Relaxed structures from a DFT study of an O vacancy holding one H in amorphous Ga-Zn oxide (Ga:Zn = 1:2)

They can include metastable forms and reference structures, such as a clean host or a free molecule. Learned potentials proposed many of the starting structures, and made any amorphous part.

A periodic cell (Ga24HO83Zn48, charge +1), relaxed in r2SCAN:
156
Lattice="12.67 0 0 0 12.67 0 0 0 12.67" pbc="T T T"
O 8.674 9.961 0.131
Zn 3.394 10.682 0.064
O 6.631 11.614 0.129
O 6.688 7.937 0.39
O 11.762 10.313 0.474
Zn 5.784 0.561 0.739
Zn 7.122 6.131 0.91
O 4.005 12.348 0.857
Zn 6.867 9.913 1.034
O 11.941 0.884 1.061
Zn 8.813 3.807 1.067
Zn 10.196 9.261 1.087
Ga 10.083 0.715 1.279
Zn 1.011 6.024 1.256
Ga 10.291 6.229 1.312
O 1.138 8.003 1.362
Zn 4.314 5.704 1.508
O 8.978 2.08 1.765
O 3.05 10.054 1.883
Zn 12.12 11.714 1.896
O 8.717 5.583 2.075
O 2.608 5.367 2.176
O 11.917 5.782 2.188
O 6.175 1.123 2.514
O 5.884 6.168 2.521
Zn 4.411 11.249 2.543
O 10.241 12.04 2.539
O 10.363 7.991 2.595
O 5.971 9.951 2.741
Ga 2.198 8.769 2.761
Ga 7.717 1.852 3.127
Zn 5.638 8.019 3.2
O 0.705 11.423 3.228
Zn 12.107 7.486 3.417
Zn 7.372 5.26 3.5
Zn 12.007 4.476 3.665
O 3.682 8.016 3.662
Zn 4.888 1.611 3.846
Ga 2.726 4.527 3.763
O 7.15 3.401 3.916
O 3.878 12.484 3.94
Zn 2.001 12.586 3.879
O 0.808 8.722 4.025
O 3.626 2.994 4.085
Zn 9.2 8.101 4.062
O 8.599 0.896 4.416
O 1.046 3.966 4.425
Zn 6.909 10.23 4.414
Ga 9.93 11.995 4.364
O 10.491 3.783 4.525
O 7.324 8.188 4.511
Ga 0.146 10.375 4.644
O 11.015 10.368 4.804
O 12.048 6.273 5.035
O 8.581 10.886 5.066
Zn 10.178 2.097 5.245
O 1.292 0.939 5.335
O 2.942 5.62 5.298
O 8.139 5.63 5.323
Zn 2.211 2.547 5.423
Ga 3.634 7.385 5.365
O 10.866 0.378 5.602
Zn 10.082 5.29 5.611
O 5.636 1.173 5.793
Zn 7.486 3.753 5.793
Zn 0.988 5.41 5.816
O 5.348 6.763 5.768
Zn 4.482 12.115 5.759
O 9.837 8.067 5.914
O 5.736 10.691 5.862
Ga 7.144 7.073 6.045
Zn 7.602 0.865 6.099
O 1.117 10.909 6.123
Ga 9.65 9.891 6.242
Zn 11.604 7.478 6.511
Zn 4.635 5.136 6.604
O 8.757 2.556 6.704
O 2.73 8.075 6.754
Ga 1.515 12.612 6.846
O 5.946 3.781 6.959
O 3.177 2.84 7.081
Ga 4.882 2.156 7.17
O 3.321 12.548 7.244
Zn 1.71 9.556 7.321
Zn 11.238 12.435 7.348
O 10.655 5.802 7.427
Ga 6.678 10.813 7.405
O 8.111 9.627 7.526
O 7.684 12.38 7.621
O 10.67 10.589 7.654
O 0.958 5.165 7.761
O 7.476 6.777 7.844
O 0.079 8.365 7.763
Zn 2.183 6.85 8.115
O 0.304 0.176 8.227
O 3.718 5.607 8.195
Ga 9.652 2.674 8.323
O 11.442 3.129 8.293
Ga 11.92 4.883 8.445
Zn 2.57 3.983 8.457
Zn 9.318 6.653 8.477
Ga 11.647 9.438 8.74
O 10.109 0.894 8.796
O 5.669 1.923 8.827
Zn 6.711 3.603 8.826
O 5.513 10.722 8.795
Zn 3.798 11.637 8.881
O 2.278 10.321 9.059
Ga 8.582 12.62 9.195
O 10.2 8.354 9.311
Ga 8.729 9.528 9.25
Zn 12.129 1.516 9.408
O 8.549 3.535 9.488
Ga 6.821 6.667 9.601
O 5.936 4.937 9.995
O 5.187 7.379 10.045
H 12.13 10.306 9.965
O 11.781 5.628 10.125
Ga 4.081 5.769 10.055
O 2.473 7.085 10.072
Zn 5.565 9.445 10.149
Zn 1.048 11.335 10.136
O 7.406 8.762 10.243
O 9.175 11.088 10.183
O 3.038 4.182 10.311
O 8.542 6.386 10.339
Ga 5.655 0.944 10.377
O 7.394 0.305 10.548
Zn 2.677 8.973 10.486
O 4.074 12.668 10.494
Zn 0.889 6.422 10.892
Zn 10.838 7.238 10.909
O 12.365 2.6 11.016
O 12.575 12.578 11.007
Zn 8.715 4.62 11.108
O 12.571 8.022 11.351
O 4.295 9.332 11.621
Zn 1.993 3.611 11.744
Zn 11.763 4.285 11.662
Zn 11.081 11.526 11.653
Zn 5.654 3.942 11.766
O 1.695 10.218 11.772
O 5.327 2.001 11.939
Zn 8.274 8.167 11.889
Ga 8.177 11.653 11.856
Zn 3.449 0.89 12.108
Zn 5.03 7.598 12.082
Ga 0.218 1.304 12.226
O 0.839 5.058 12.289
O 4.551 5.691 12.289
O 9.667 12.654 12.325
O 1.924 1.894 12.538
O 7.354 4.463 12.58
O 10.178 4.703 12.612
O 9.999 7.505 12.647
Ga 0.499 9.129 12.663

A periodic cell (Ga24HO83Zn48, charge +1), relaxed in HSE06:
156
Lattice="12.67 0 0 0 12.67 0 0 0 12.67" pbc="T T T"
Ga 0.508 9.112 0.01
O 8.686 9.955 0.121
Zn 3.402 10.656 0.072
O 6.662 11.617 0.124
O 6.698 7.928 0.38
O 11.787 10.298 0.513
Zn 5.799 0.554 0.733
O 4.023 12.332 0.841
Zn 7.124 6.124 0.915
O 11.943 0.878 1.045
Zn 6.88 9.916 1.027
Zn 8.822 3.803 1.052
Zn 10.201 9.244 1.079
Ga 10.086 0.718 1.276
Zn 1.015 6.011 1.266
Ga 10.293 6.219 1.305
O 1.157 7.989 1.366
Zn 4.322 5.682 1.524
O 8.979 2.076 1.76
O 3.048 10.048 1.892
Zn 12.126 11.729 1.926
O 8.723 5.575 2.067
O 2.612 5.335 2.176
O 11.914 5.78 2.186
O 6.176 1.143 2.504
O 5.891 6.169 2.523
Zn 4.406 11.245 2.541
O 10.251 12.061 2.545
O 10.352 7.987 2.598
O 5.979 9.948 2.732
Ga 2.197 8.766 2.766
Ga 7.719 1.852 3.122
Zn 5.635 8.02 3.205
O 0.719 11.426 3.24
Zn 12.096 7.486 3.419
Zn 7.387 5.258 3.496
Zn 12.004 4.471 3.663
O 3.676 8.01 3.664
Zn 4.883 1.602 3.84
Ga 2.714 4.508 3.763
O 7.164 3.401 3.91
O 3.875 12.481 3.937
Zn 1.998 12.609 3.886
O 0.799 8.73 4.013
O 3.608 2.978 4.076
Zn 9.196 8.121 4.072
O 8.587 0.893 4.411
O 1.04 3.961 4.429
Zn 6.9 10.227 4.419
Ga 9.932 11.998 4.364
O 10.495 3.788 4.533
O 7.316 8.188 4.518
Ga 0.153 10.38 4.648
O 11.025 10.383 4.811
O 12.049 6.278 5.038
O 8.593 10.869 5.038
Zn 10.157 2.1 5.24
O 1.29 0.941 5.347
O 2.941 5.612 5.285
O 8.137 5.637 5.324
Zn 2.21 2.546 5.436
Ga 3.624 7.376 5.362
O 10.854 0.385 5.595
Zn 10.086 5.298 5.611
O 5.625 1.181 5.796
Zn 7.485 3.759 5.787
Zn 0.986 5.407 5.812
O 5.337 6.772 5.775
Zn 4.472 12.123 5.76
O 9.847 8.085 5.913
O 5.734 10.706 5.861
Ga 7.132 7.072 6.042
Zn 7.591 0.868 6.097
O 1.114 10.906 6.13
Ga 9.65 9.902 6.24
Zn 11.604 7.483 6.514
Zn 4.632 5.136 6.595
O 8.75 2.56 6.704
O 2.701 8.058 6.738
Ga 1.504 12.607 6.851
O 5.946 3.787 6.952
O 3.182 2.835 7.089
Ga 4.888 2.169 7.17
O 3.304 12.533 7.244
Zn 1.705 9.551 7.328
Zn 11.221 12.449 7.347
O 10.656 5.809 7.429
Ga 6.669 10.814 7.403
O 8.102 9.634 7.513
O 7.666 12.382 7.617
O 10.651 10.602 7.656
O 0.951 5.162 7.759
O 7.471 6.789 7.837
O 0.057 8.393 7.767
Zn 2.195 6.839 8.116
O 0.286 0.195 8.213
O 3.719 5.596 8.189
Ga 9.642 2.674 8.322
O 11.426 3.139 8.3
Ga 11.915 4.887 8.443
Zn 2.567 3.982 8.461
Zn 9.313 6.664 8.47
Ga 11.624 9.457 8.738
O 10.085 0.899 8.793
O 5.667 1.933 8.824
Zn 6.707 3.608 8.824
O 5.507 10.71 8.788
Zn 3.799 11.64 8.883
O 2.283 10.312 9.066
Ga 8.707 9.525 9.235
Ga 8.556 12.629 9.19
O 10.188 8.368 9.314
Zn 12.121 1.522 9.406
O 8.546 3.536 9.479
Ga 6.825 6.675 9.595
O 5.94 4.945 9.993
Ga 4.091 5.761 10.039
O 5.184 7.366 10.038
H 12.105 10.313 9.978
O 11.787 5.629 10.12
O 2.475 7.075 10.068
Zn 5.566 9.434 10.14
O 7.399 8.733 10.225
O 9.102 11.086 10.157
Zn 1.061 11.304 10.166
O 3.05 4.185 10.312
O 8.544 6.383 10.327
Ga 5.653 0.962 10.377
O 4.073 0.022 10.482
Zn 2.686 8.96 10.488
O 7.393 0.339 10.551
Zn 0.887 6.425 10.891
Zn 10.844 7.244 10.904
O 12.352 2.588 11.021
O 12.619 12.576 11.029
Zn 8.711 4.622 11.101
O 12.572 8.019 11.369
O 4.302 9.318 11.614
Zn 11.776 4.285 11.655
Zn 11.151 11.552 11.741
Zn 2.026 3.634 11.767
Zn 5.657 3.951 11.772
O 1.7 10.192 11.785
Ga 8.192 11.65 11.838
O 5.326 2.006 11.941
Zn 8.277 8.174 11.883
Zn 3.465 0.897 12.117
Zn 5.045 7.584 12.071
Ga 0.24 1.317 12.227
O 0.846 5.061 12.289
O 4.562 5.682 12.309
O 9.682 12.637 12.329
O 1.938 1.909 12.542
O 7.361 4.459 12.575
O 10.187 4.699 12.607
O 10 7.494 12.645

A periodic cell (Ga24HO83Zn48, charge -1), relaxed in r2SCAN:
156
Lattice="12.67 0 0 0 12.67 0 0 0 12.67" pbc="T T T"
Zn 3.339 10.655 0.077
O 6.633 11.665 0.065
Ga 0.553 9.047 0.155
O 8.608 9.972 0.198
O 6.673 7.94 0.378
Zn 5.767 0.591 0.696
O 4.003 12.327 0.839
Zn 7.159 6.148 0.875
O 11.941 10.184 0.86
Zn 8.826 3.787 1.02
Zn 10.237 9.272 0.987
Zn 6.836 9.973 1.03
O 11.962 0.895 1.091
Ga 10.106 0.677 1.225
Zn 1.034 5.958 1.218
Ga 10.301 6.236 1.279
Zn 4.341 5.694 1.5
O 1.263 7.89 1.476
O 8.967 2.043 1.695
O 2.997 10.09 1.924
O 8.733 5.553 2.044
Zn 12.153 11.751 1.977
O 2.644 5.292 2.143
O 11.93 5.76 2.142
O 6.165 1.129 2.485
O 5.91 6.168 2.499
Zn 4.393 11.268 2.538
O 10.238 12.06 2.547
O 10.373 7.948 2.555
O 5.949 9.972 2.731
Ga 2.236 8.759 2.829
Ga 7.727 1.841 3.077
Zn 5.672 8.016 3.182
O 0.718 11.48 3.333
Zn 12.133 7.506 3.365
Zn 7.393 5.25 3.463
Zn 12.009 4.485 3.632
O 3.736 8.03 3.685
Zn 4.909 1.631 3.845
Ga 2.74 4.537 3.764
O 7.157 3.39 3.879
Zn 2.037 12.614 3.929
Zn 9.213 8.095 4.011
O 3.907 12.504 3.951
O 3.643 3.009 4.102
O 0.819 8.73 4.065
O 8.583 0.897 4.388
O 1.051 3.981 4.412
Zn 6.896 10.236 4.408
Ga 9.928 11.986 4.357
O 10.503 3.766 4.498
O 7.332 8.194 4.475
Ga 0.16 10.38 4.695
O 11.022 10.361 4.818
O 12.024 6.274 4.985
O 8.581 10.869 5.035
Zn 10.183 2.088 5.231
O 8.153 5.63 5.279
O 2.929 5.661 5.276
O 1.3 0.973 5.356
Zn 2.209 2.578 5.433
Ga 3.672 7.408 5.394
O 10.837 0.366 5.606
Zn 10.098 5.293 5.57
O 5.621 1.203 5.785
Zn 7.489 3.767 5.758
Zn 0.969 5.449 5.783
O 5.382 6.755 5.751
Zn 4.474 12.137 5.791
O 9.814 8.046 5.868
O 5.72 10.702 5.853
Ga 7.182 7.082 6.024
Zn 7.59 0.888 6.06
Ga 9.643 9.869 6.229
O 1.127 10.923 6.173
Zn 11.579 7.489 6.495
Zn 4.63 5.159 6.611
O 8.752 2.572 6.671
O 2.803 8.131 6.772
O 5.954 3.812 6.929
Ga 1.495 12.64 6.873
O 3.191 2.897 7.067
Ga 4.882 2.192 7.165
O 3.312 12.593 7.266
O 10.643 5.786 7.392
Zn 1.727 9.572 7.382
Ga 6.673 10.807 7.399
Zn 11.174 12.387 7.366
O 8.076 9.591 7.47
O 7.611 12.419 7.578
O 0.932 5.155 7.721
O 0.133 8.262 7.705
O 10.611 10.546 7.674
O 7.493 6.753 7.815
O 3.653 5.666 8.146
Zn 2.058 6.918 8.085
O 0.223 0.27 8.151
Ga 9.643 2.682 8.299
O 11.425 3.139 8.29
Zn 2.526 4.032 8.428
Ga 11.902 4.893 8.435
Zn 9.345 6.654 8.485
O 10.042 0.896 8.763
O 5.658 1.998 8.822
Zn 6.719 3.668 8.802
Ga 11.841 9.541 8.793
O 5.533 10.755 8.805
Zn 3.789 11.653 8.914
O 2.397 10.291 9.082
Ga 8.457 0.038 9.172
O 10.268 8.346 9.229
Ga 8.797 9.517 9.177
Zn 12.086 1.476 9.41
O 8.548 3.567 9.451
Ga 6.837 6.736 9.584
O 5.908 4.985 9.963
Ga 4.063 5.808 9.986
O 5.169 7.413 10.016
O 11.798 5.641 10.114
O 2.452 7.078 10.057
Zn 0.723 10.905 10.072
O 8.816 11.12 10.067
O 7.434 8.703 10.165
Zn 5.608 9.481 10.158
O 3.03 4.203 10.275
O 8.544 6.37 10.301
Ga 5.665 1.049 10.395
O 4.13 0.048 10.478
Zn 2.736 8.956 10.487
O 7.427 0.55 10.597
Zn 0.915 6.351 10.907
Zn 10.883 7.4 10.896
O 12.271 2.509 11.021
O 12.581 12.429 11.041
Zn 8.749 4.637 11.086
H 10.701 9.801 11.297
Zn 11.776 4.252 11.623
O 4.343 9.358 11.642
Zn 11.132 11.263 11.638
Zn 2.04 3.536 11.71
Zn 5.64 4.001 11.745
O 12.59 7.788 11.687
O 1.682 10.081 11.796
Ga 8.205 11.665 11.826
Zn 8.257 8.236 11.873
O 5.274 2.074 11.961
Zn 3.415 0.835 12.074
Zn 5.029 7.596 12.062
Ga 0.186 1.189 12.184
O 0.867 4.945 12.28
O 4.542 5.705 12.282
O 9.755 12.561 12.29
O 1.891 1.83 12.486
O 7.361 4.473 12.548
O 10.192 4.684 12.583
O 9.926 7.491 12.622

A periodic cell (Ga24HO83Zn48, charge -1), relaxed in HSE06:
156
Lattice="12.67 0 0 0 12.67 0 0 0 12.67" pbc="T T T"
Ga 0.556 9.049 0.148
Zn 3.352 10.633 0.081
O 6.648 11.667 0.075
O 8.616 9.977 0.207
O 6.683 7.931 0.375
Zn 5.772 0.59 0.699
O 11.944 10.185 0.849
O 4.012 12.316 0.832
Zn 7.152 6.136 0.879
Zn 8.832 3.783 1.008
Zn 10.245 9.261 0.984
Zn 6.844 9.975 1.036
O 11.965 0.901 1.085
Ga 10.113 0.685 1.233
Zn 1.032 5.956 1.227
Ga 10.296 6.231 1.276
Zn 4.341 5.676 1.517
O 1.27 7.892 1.462
O 8.975 2.045 1.706
O 3.008 10.075 1.926
O 8.734 5.547 2.037
Zn 12.156 11.753 1.974
O 2.64 5.277 2.147
O 11.922 5.761 2.142
O 6.167 1.148 2.483
O 5.913 6.165 2.504
Zn 4.388 11.264 2.54
O 10.359 7.949 2.56
O 10.252 12.076 2.554
O 5.955 9.968 2.736
Ga 2.232 8.752 2.821
Ga 7.73 1.839 3.08
Zn 5.667 8.014 3.189
O 0.727 11.48 3.324
Zn 12.117 7.505 3.372
Zn 7.405 5.245 3.46
Zn 12.002 4.477 3.628
O 3.725 8.02 3.683
Zn 4.902 1.62 3.844
Ga 2.723 4.52 3.762
O 7.168 3.388 3.879
Zn 2.027 12.635 3.923
Zn 9.213 8.129 4.027
O 0.812 8.736 4.044
O 3.9 12.498 3.952
O 3.623 2.993 4.086
O 8.572 0.887 4.39
O 1.042 3.973 4.413
Zn 6.891 10.23 4.423
Ga 9.937 11.979 4.358
O 10.506 3.767 4.507
O 7.324 8.19 4.486
Ga 0.171 10.386 4.685
O 11.038 10.369 4.824
O 12.024 6.276 4.988
O 8.6 10.843 5.013
Zn 10.162 2.086 5.227
O 2.924 5.648 5.264
O 8.15 5.631 5.282
O 1.302 0.972 5.363
Zn 2.208 2.576 5.441
Ga 3.659 7.393 5.385
O 10.828 0.368 5.603
Zn 10.101 5.296 5.572
O 5.368 6.752 5.749
O 5.614 1.21 5.79
Zn 7.486 3.769 5.758
Zn 0.964 5.439 5.78
Zn 4.471 12.14 5.792
O 9.825 8.063 5.874
O 5.732 10.719 5.865
Ga 7.165 7.072 6.017
Zn 7.583 0.887 6.067
Ga 9.65 9.879 6.24
O 1.132 10.922 6.165
Zn 11.582 7.489 6.501
Zn 4.622 5.152 6.602
O 8.747 2.573 6.673
O 2.781 8.114 6.752
O 5.952 3.813 6.928
Ga 1.494 12.633 6.872
O 3.195 2.894 7.072
Ga 4.885 2.198 7.168
O 3.303 12.582 7.264
O 10.641 5.789 7.395
Zn 1.724 9.569 7.379
Ga 6.676 10.813 7.411
Zn 11.178 12.396 7.363
O 8.088 9.616 7.484
O 7.608 12.423 7.59
O 0.924 5.154 7.719
O 0.126 8.275 7.709
O 10.618 10.556 7.675
O 7.483 6.778 7.805
O 0.224 0.288 8.14
O 3.653 5.66 8.14
Zn 2.066 6.913 8.088
Ga 9.636 2.682 8.299
O 11.41 3.149 8.296
Zn 2.523 4.033 8.429
Ga 11.896 4.898 8.435
Zn 9.338 6.678 8.47
O 10.033 0.902 8.767
O 5.654 1.997 8.822
Zn 6.713 3.663 8.805
Ga 11.838 9.55 8.797
O 5.528 10.743 8.802
Zn 3.789 11.653 8.915
O 2.4 10.284 9.08
Ga 8.455 0.041 9.181
O 10.263 8.356 9.23
Ga 8.798 9.525 9.189
Zn 12.077 1.483 9.408
O 8.541 3.554 9.45
Ga 6.84 6.73 9.575
O 5.905 4.986 9.958
Ga 4.067 5.803 9.97
O 5.177 7.401 10.011
O 11.805 5.639 10.11
O 2.459 7.071 10.055
Zn 0.739 10.909 10.084
O 8.807 11.127 10.076
O 7.442 8.7 10.168
Zn 5.617 9.47 10.151
O 3.03 4.209 10.276
O 8.541 6.362 10.28
Ga 5.661 1.052 10.395
O 4.127 0.062 10.471
Zn 2.739 8.953 10.486
O 7.418 0.549 10.596
Zn 0.916 6.355 10.907
Zn 10.891 7.408 10.894
O 12.28 2.511 11.022
O 12.587 12.433 11.05
Zn 8.742 4.639 11.078
H 10.683 9.806 11.288
Zn 11.783 4.255 11.621
O 4.348 9.343 11.633
Zn 11.131 11.277 11.646
Zn 2.04 3.546 11.716
Zn 5.64 4.005 11.749
O 12.599 7.801 11.672
O 1.69 10.077 11.799
Ga 8.21 11.669 11.835
Zn 8.261 8.251 11.882
O 5.275 2.071 11.96
Zn 3.426 0.838 12.082
Zn 5.046 7.584 12.052
Ga 0.193 1.194 12.183
O 0.869 4.953 12.281
O 4.56 5.698 12.306
O 9.749 12.569 12.304
O 1.895 1.832 12.478
O 7.366 4.466 12.542
O 10.195 4.683 12.579
O 9.93 7.484 12.62

A periodic cell (Ga24HO83Zn48, charge +1), relaxed in r2SCAN:
156
Lattice="12.67 0 0 0 12.67 0 0 0 12.67" pbc="T T T"
Zn 3.402 10.694 0.025
Ga 0.565 9.187 0.142
O 6.627 11.646 0.128
O 8.674 10.014 0.197
O 6.688 7.964 0.423
O 11.784 10.321 0.497
Zn 5.757 0.583 0.742
Zn 7.128 6.142 0.899
O 3.99 12.34 0.859
O 11.955 0.905 1.067
Zn 8.824 3.812 1.051
Zn 10.211 9.299 1.117
Zn 6.855 9.972 1.072
Ga 10.098 0.72 1.27
Zn 1.007 5.975 1.278
Ga 10.283 6.252 1.304
O 1.118 7.965 1.41
Zn 4.32 5.694 1.492
O 8.977 2.08 1.749
O 3.005 10.029 1.84
Zn 12.128 11.748 1.906
O 8.72 5.585 2.059
O 2.619 5.363 2.175
O 11.903 5.783 2.176
O 6.164 1.135 2.512
O 5.889 6.158 2.505
Zn 4.359 11.233 2.534
O 10.242 12.039 2.531
O 10.355 7.999 2.596
Ga 2.209 8.757 2.795
O 5.936 9.959 2.755
Ga 7.716 1.849 3.115
Zn 5.647 8.008 3.183
O 0.714 11.412 3.225
Zn 12.106 7.493 3.414
Zn 7.38 5.253 3.489
Zn 11.999 4.468 3.648
O 3.696 8.014 3.664
Ga 2.726 4.527 3.765
Zn 4.882 1.601 3.855
O 7.161 3.398 3.91
O 3.874 12.467 3.947
Zn 1.994 12.588 3.893
O 0.813 8.718 4.043
O 3.626 2.996 4.086
Zn 9.206 8.132 4.084
O 8.583 0.878 4.404
O 1.037 3.975 4.412
Zn 6.888 10.226 4.427
Ga 9.924 11.98 4.354
O 10.48 3.776 4.497
O 7.313 8.183 4.497
Ga 0.16 10.381 4.659
O 11.028 10.355 4.816
O 12.025 6.282 5.02
O 8.591 10.844 5.042
Zn 10.168 2.091 5.219
O 1.296 0.955 5.333
O 2.92 5.625 5.297
O 8.143 5.625 5.314
Zn 2.204 2.563 5.425
Ga 3.64 7.376 5.369
O 10.865 0.376 5.568
Zn 10.094 5.292 5.584
O 5.34 6.71 5.737
O 5.63 1.166 5.791
Zn 7.482 3.751 5.791
Zn 0.967 5.424 5.806
Zn 4.478 12.106 5.771
O 9.821 8.063 5.945
O 5.736 10.688 5.886
Ga 7.12 7.056 6.016
Zn 7.596 0.874 6.095
O 1.179 10.929 6.101
Ga 9.656 9.896 6.266
Zn 11.623 7.51 6.508
Zn 4.607 5.096 6.6
O 8.767 2.555 6.691
O 2.758 8.094 6.75
Ga 1.534 12.632 6.85
O 5.941 3.761 6.955
O 3.187 2.901 7.063
Ga 4.856 2.126 7.175
Zn 1.703 9.559 7.328
Zn 11.233 12.449 7.325
O 3.347 12.619 7.263
O 10.666 5.798 7.399
Ga 6.682 10.821 7.426
O 8.115 9.639 7.552
O 7.687 12.393 7.622
O 0.074 8.394 7.741
O 10.646 10.619 7.672
O 0.952 5.18 7.757
O 7.457 6.81 7.819
Zn 2.178 6.876 8.102
O 0.285 0.222 8.171
O 3.722 5.635 8.198
Ga 9.652 2.664 8.316
O 11.433 3.142 8.328
Zn 9.326 6.786 8.311
Ga 11.912 4.894 8.435
Zn 2.558 4.014 8.456
O 10.119 0.891 8.79
O 5.636 1.925 8.836
Zn 6.693 3.594 8.812
Ga 11.751 9.595 8.811
O 5.524 10.749 8.82
Zn 3.776 11.655 8.907
O 2.316 10.326 9.046
Ga 8.592 12.627 9.194
O 10.259 8.374 9.292
Ga 8.792 9.535 9.255
Zn 12.153 1.498 9.415
O 8.514 3.452 9.496
Ga 6.876 6.684 9.601
O 5.963 4.954 9.992
Ga 4.106 5.785 10.048
O 5.223 7.388 10.046
Zn 0.728 11.024 10.047
O 11.814 5.645 10.128
O 2.456 7.119 10.072
Zn 5.619 9.446 10.14
O 8.641 6.33 10.241
O 7.465 8.725 10.25
O 9.174 11.097 10.21
O 3.002 4.232 10.314
Ga 5.67 0.948 10.386
Zn 2.76 9.007 10.442
O 4.112 12.652 10.524
O 7.415 0.331 10.551
H 12.578 8.637 10.69
Zn 10.593 7.06 10.826
Zn 0.919 6.342 10.85
O 12.432 2.602 11.015
O 12.581 12.558 10.979
Zn 8.684 4.574 11.069
O 12.545 8.013 11.447
O 4.337 9.351 11.613
Zn 11.065 11.494 11.554
Zn 1.962 3.572 11.719
Zn 11.759 4.253 11.666
Zn 5.659 3.949 11.761
O 1.687 10.156 11.754
O 5.33 2.017 11.94
Ga 8.18 11.702 11.873
Zn 8.27 8.273 11.959
Zn 3.438 0.879 12.091
Zn 5.05 7.612 12.083
Ga 0.236 1.255 12.21
O 0.83 5.056 12.29
O 4.564 5.707 12.274
O 9.7 12.656 12.317
O 1.929 1.879 12.559
O 7.361 4.477 12.564
O 10.174 4.724 12.578
O 10 7.528 12.628

A periodic cell (Ga24HO83Zn48, charge +1), relaxed in HSE06:
156
Lattice="12.67 0 0 0 12.67 0 0 0 12.67" pbc="T T T"
Zn 3.407 10.67 0.032
Ga 0.571 9.177 0.15
O 6.653 11.65 0.13
O 8.684 10.011 0.193
O 6.696 7.954 0.415
O 11.8 10.31 0.52
Zn 5.769 0.58 0.739
O 4.006 12.326 0.844
Zn 7.13 6.134 0.907
Zn 8.833 3.808 1.039
O 11.957 0.909 1.058
Zn 10.217 9.283 1.108
Zn 6.867 9.975 1.07
Ga 10.103 0.723 1.268
Zn 1.012 5.966 1.284
Ga 10.285 6.244 1.299
O 1.139 7.956 1.404
Zn 4.327 5.671 1.508
O 8.979 2.077 1.746
O 3.002 10.028 1.85
Zn 12.132 11.762 1.917
O 8.727 5.577 2.053
O 2.622 5.335 2.175
O 11.902 5.781 2.174
O 6.166 1.156 2.504
O 5.895 6.157 2.509
Zn 4.355 11.232 2.534
O 10.252 12.057 2.536
O 10.347 7.996 2.598
O 5.943 9.957 2.749
Ga 2.208 8.754 2.793
Ga 7.719 1.848 3.113
Zn 5.645 8.009 3.189
O 0.72 11.423 3.231
Zn 12.094 7.491 3.418
Zn 7.395 5.251 3.487
Zn 11.998 4.46 3.645
O 3.689 8.009 3.665
Zn 4.876 1.593 3.849
Ga 2.716 4.511 3.765
O 7.178 3.398 3.906
O 3.868 12.466 3.944
Zn 1.987 12.612 3.893
O 0.803 8.729 4.022
O 3.609 2.982 4.077
Zn 9.204 8.165 4.091
O 8.572 0.872 4.403
O 1.033 3.973 4.418
Zn 6.88 10.224 4.434
Ga 9.929 11.979 4.354
O 10.489 3.778 4.509
O 7.307 8.184 4.502
Ga 0.166 10.387 4.655
O 11.038 10.366 4.822
O 12.029 6.287 5.025
O 8.604 10.822 5.014
Zn 10.15 2.09 5.218
O 1.296 0.957 5.344
O 2.922 5.618 5.284
O 8.141 5.631 5.317
Zn 2.205 2.561 5.437
Ga 3.63 7.37 5.364
O 10.852 0.378 5.567
Zn 10.098 5.3 5.583
O 5.332 6.727 5.746
O 5.622 1.177 5.795
Zn 7.483 3.756 5.786
Zn 0.968 5.421 5.803
Zn 4.468 12.115 5.771
O 9.826 8.079 5.944
O 5.739 10.707 5.886
Ga 7.115 7.058 6.012
Zn 7.588 0.873 6.097
O 1.171 10.925 6.103
Ga 9.657 9.905 6.268
Zn 11.62 7.514 6.512
Zn 4.611 5.107 6.597
O 8.759 2.557 6.692
O 2.727 8.077 6.733
Ga 1.523 12.624 6.852
O 5.943 3.771 6.95
O 3.19 2.887 7.075
Ga 4.867 2.146 7.175
Zn 1.693 9.555 7.333
Zn 11.223 12.455 7.326
O 3.328 12.595 7.261
O 10.666 5.804 7.401
Ga 6.674 10.823 7.428
O 8.109 9.649 7.546
O 7.677 12.391 7.624
O 0.054 8.414 7.746
O 10.631 10.626 7.676
O 0.947 5.177 7.756
O 7.453 6.823 7.813
Zn 2.189 6.868 8.105
O 0.274 0.236 8.163
O 3.724 5.626 8.195
Ga 9.645 2.663 8.316
O 11.419 3.151 8.332
Zn 9.32 6.791 8.307
Ga 11.907 4.898 8.432
Zn 2.557 4.013 8.458
O 10.101 0.895 8.79
O 5.642 1.932 8.832
Zn 6.694 3.599 8.812
Ga 11.73 9.603 8.815
O 5.516 10.733 8.813
Zn 3.774 11.652 8.909
O 2.316 10.316 9.051
Ga 8.777 9.536 9.248
Ga 8.578 12.63 9.193
O 10.244 8.382 9.295
Zn 12.143 1.502 9.414
O 8.515 3.455 9.49
Ga 6.878 6.687 9.593
O 5.968 4.959 9.989
Ga 4.114 5.776 10.038
O 5.223 7.375 10.043
O 11.815 5.646 10.123
O 2.457 7.108 10.07
Zn 5.62 9.435 10.134
Zn 0.746 11.023 10.065
O 8.639 6.327 10.229
O 7.463 8.709 10.24
O 9.13 11.096 10.198
O 3.017 4.229 10.314
Ga 5.669 0.962 10.384
Zn 2.759 8.997 10.446
O 4.112 0.006 10.508
O 7.413 0.347 10.553
H 12.57 8.647 10.706
Zn 10.587 7.057 10.819
Zn 0.912 6.351 10.851
O 12.421 2.594 11.018
O 12.605 12.556 10.999
Zn 8.678 4.577 11.064
O 12.544 8.018 11.452
O 4.34 9.337 11.607
Zn 11.102 11.499 11.598
Zn 1.983 3.589 11.732
Zn 11.771 4.255 11.661
Zn 5.661 3.955 11.768
O 1.69 10.138 11.764
O 5.332 2.019 11.94
Ga 8.191 11.703 11.863
Zn 8.27 8.282 11.958
Zn 3.452 0.882 12.097
Zn 5.063 7.599 12.075
Ga 0.248 1.264 12.209
O 0.837 5.061 12.287
O 4.574 5.698 12.293
O 9.71 12.644 12.322
O 1.937 1.887 12.55
O 7.368 4.472 12.561
O 10.182 4.72 12.575
O 9.999 7.517 12.626
